Relaxed surfaces of Fe2NbAl (Fm-3m)

Miller indices refer to the conventional cell with roughly a = 5.9 Å. A slab's termination, or an adsorbate's site, needn't be the most stable one. Unless it was free, the lattice is the bulk crystal's, which may come from another functional.

A (110) slab (7 Al, 14 Fe and 7 Nb atoms), relaxed in r2SCAN:
28
Lattice="4.1545 0 0 0 5.8753 0 0 0 27.2434" pbc="T T F"
Al 0 0 7.312
Nb 0 2.938 7.382
Fe 2.077 1.424 7.529
Fe 2.077 4.451 7.529
Fe 0 1.497 9.45
Fe 0 4.378 9.45
Nb 2.077 0 9.465
Al 2.077 2.938 9.471
Al 0 0 11.543
Nb 0 2.938 11.543
Fe 2.077 1.471 11.554
Fe 2.077 4.404 11.554
Nb 2.077 0 13.622
Fe 0 1.468 13.622
Al 2.077 2.938 13.622
Fe 0 4.407 13.622
Al 0 0 15.7
Fe 2.077 1.471 15.689
Nb 0 2.938 15.701
Fe 2.077 4.404 15.689
Nb 2.077 0 17.778
Fe 0 1.497 17.793
Al 2.077 2.938 17.772
Fe 0 4.378 17.793
Fe 2.077 1.424 19.714
Fe 2.077 4.451 19.714
Al 0 0 19.932
Nb 0 2.938 19.861

A (111) slab (5 Al, 10 Fe and 5 Nb atoms), relaxed in r2SCAN with the first 10 atoms held:
20
Lattice="4.1545 0 0 -2.0772 3.5979 0 0 0 30.8925" pbc="T T F"
Al 0 2.399 11.63
Fe 2.077 1.199 12.478
Nb 0 0 13.326
Fe 0 2.399 14.174
Al 2.077 1.199 15.022
Fe 0 0 15.87
Nb 0 2.399 16.718
Fe 2.077 1.199 17.566
Al 0 0 18.414
Fe 0 2.399 19.262
Fe 2.077 1.199 7.62
Al 0 0 8.277
Fe 0 2.399 9.058
Nb 2.077 1.199 9.912
Fe 0 0 10.815
Nb 2.077 1.199 20.095
Fe 0 0 21.009
Al 0 2.399 21.875
Fe 2.077 1.199 22.567
Nb 0 0 23.377

A (311) slab (14 Al, 28 Fe and 14 Nb atoms), relaxed in r2SCAN:
56
Lattice="7.1957 0 0 2.3986 7.9552 0 0 0 27.1803" pbc="T T F"
Nb 2.344 3.679 7.561
Fe 3.632 7.686 7.994
Fe 7.194 4.337 8.118
Al 4.871 5.1 8.208
Al 3.509 1.08 8.316
Fe 1.223 1.858 8.757
Fe 2.544 5.776 8.76
Nb 5.984 2.527 9.025
Nb 7.265 6.493 9.05
Fe 3.559 3.264 9.579
Fe 4.838 7.186 9.65
Al 7.16 0.026 10.042
Al 1.212 3.992 10.12
Fe 4.764 0.727 10.471
Fe 6.026 4.696 10.48
Nb 2.398 1.44 10.956
Nb 3.632 5.41 10.957
Fe 7.175 2.177 11.337
Fe 8.396 6.162 11.341
Al 4.808 2.884 11.797
Al 6.025 6.865 11.816
Fe 2.411 3.613 12.282
Fe 3.603 7.587 12.263
Nb 5.993 0.37 12.686
Nb 7.192 4.34 12.703
Fe 3.597 1.085 13.16
Fe 4.8 5.055 13.161
Al 1.199 1.808 13.59
Al 2.399 5.786 13.59
Fe 5.997 2.531 14.021
Fe 7.193 6.516 14.019
Nb 3.601 3.246 14.494
Nb 4.801 7.231 14.478
Fe 7.183 0.003 14.898
Fe 8.39 3.984 14.917
Al 4.787 0.732 15.383
Al 5.968 4.706 15.364
Fe 2.419 1.439 15.843
Fe 3.597 5.41 15.839
Nb 7.196 2.176 16.225
Nb 8.361 6.161 16.223
Fe 4.83 2.889 16.71
Fe 5.967 6.875 16.701
Al 2.435 3.59 17.139
Al 3.585 7.579 17.06
Fe 7.155 4.385 17.531
Fe 6.035 0.352 17.601
Nb 4.728 5.078 18.13
Nb 3.61 1.089 18.156
Fe 1.176 1.758 18.424
Fe 2.253 5.796 18.42
Al 6.086 2.536 18.865
Al 7.122 6.472 18.972
Fe 4.799 7.234 19.062
Fe 8.361 3.885 19.187
Nb 2.453 7.893 19.619

A (331) slab (16 Al, 32 Fe and 16 Nb atoms), relaxed in r2SCAN:
64
Lattice="4.1545 0 0 0 18.1088 0 0 0 25.5631" pbc="T T F"
Nb 0 2.783 7.542
Fe 2.077 1.381 7.928
Fe 0 10.298 7.935
Al 0 18.072 7.976
Al 2.077 8.99 8.099
Fe 0 7.655 8.501
Fe 2.077 16.793 8.516
Nb 2.077 6.147 8.713
Nb 0 15.275 8.726
Fe 0 4.726 9.12
Fe 2.077 13.815 9.178
Al 2.077 3.366 9.377
Al 0 12.382 9.367
Fe 0 1.932 9.733
Fe 2.077 10.987 9.72
Nb 2.077 0.467 10.118
Nb 0 9.544 10.083
Fe 2.077 8.036 10.432
Fe 0 17.124 10.42
Al 0 6.669 10.748
Al 2.077 15.718 10.752
Fe 2.077 5.254 11.062
Fe 0 14.32 11.058
Nb 0 3.817 11.44
Nb 2.077 12.856 11.409
Fe 2.077 2.392 11.781
Fe 0 11.452 11.783
Al 0 0.945 12.125
Al 2.077 10.005 12.099
Fe 0 8.567 12.463
Fe 2.077 17.63 12.459
Nb 2.077 7.157 12.78
Nb 0 16.194 12.783
Fe 0 5.72 13.104
Fe 2.077 14.784 13.1
Al 2.077 4.297 13.438
Al 0 13.346 13.464
Fe 0 2.85 13.782
Fe 2.077 11.899 13.781
Nb 2.077 1.425 14.123
Nb 0 10.495 14.154
Fe 2.077 9.031 14.505
Fe 0 18.097 14.501
Al 0 7.633 14.811
Al 2.077 16.682 14.815
Fe 2.077 6.227 15.143
Fe 0 15.314 15.131
Nb 0 4.775 15.445
Nb 2.077 13.806 15.48
Fe 2.077 3.31 15.83
Fe 0 12.363 15.843
Al 0 1.876 16.186
Al 2.077 10.968 16.196
Fe 2.077 0.516 16.443
Fe 0 9.536 16.385
Nb 2.077 8.076 16.837
Nb 0 17.204 16.85
Fe 0 6.558 17.047
Fe 2.077 15.696 17.062
Al 0 14.361 17.464
Fe 0 3.861 17.635
Al 2.077 5.279 17.587
Fe 2.077 13.053 17.628
Nb 2.077 2.459 18.021

A (210) slab (8 Al, 16 Fe and 8 Nb atoms), relaxed in r2SCAN with the first 12 atoms held:
32
Lattice="5.8753 0 0 -2.9376 6.5688 0 0 0 24.6332" pbc="T T F"
Al 0 5.255 10.674
Nb 2.938 5.255 10.674
Fe -1.469 3.284 11.331
Fe 1.469 3.284 11.331
Al 0 1.314 11.988
Nb 2.938 1.314 11.988
Fe -1.469 5.912 12.645
Fe 1.469 5.912 12.645
Nb 0 3.941 13.302
Al 2.938 3.941 13.302
Fe 1.469 1.971 13.959
Fe 4.406 1.971 13.959
Fe 1.505 1.889 7.62
Fe 4.37 1.889 7.62
Al 2.938 6.557 8.014
Nb 2.938 0.004 8.059
Fe -1.544 4.627 8.763
Fe 1.544 4.627 8.763
Nb 0 2.663 9.301
Al 2.938 2.635 9.401
Fe 1.488 0.649 10.022
Fe 4.388 0.649 10.022
Al 0 6.555 14.57
Nb 2.938 6.553 14.577
Fe -1.445 4.557 15.301
Fe 1.445 4.557 15.301
Al 0 2.566 15.991
Nb 2.938 2.565 15.974
Fe 1.464 0.55 16.456
Fe 4.412 0.55 16.456
Nb 0 5.348 17.147
Al 2.938 5.335 17.175
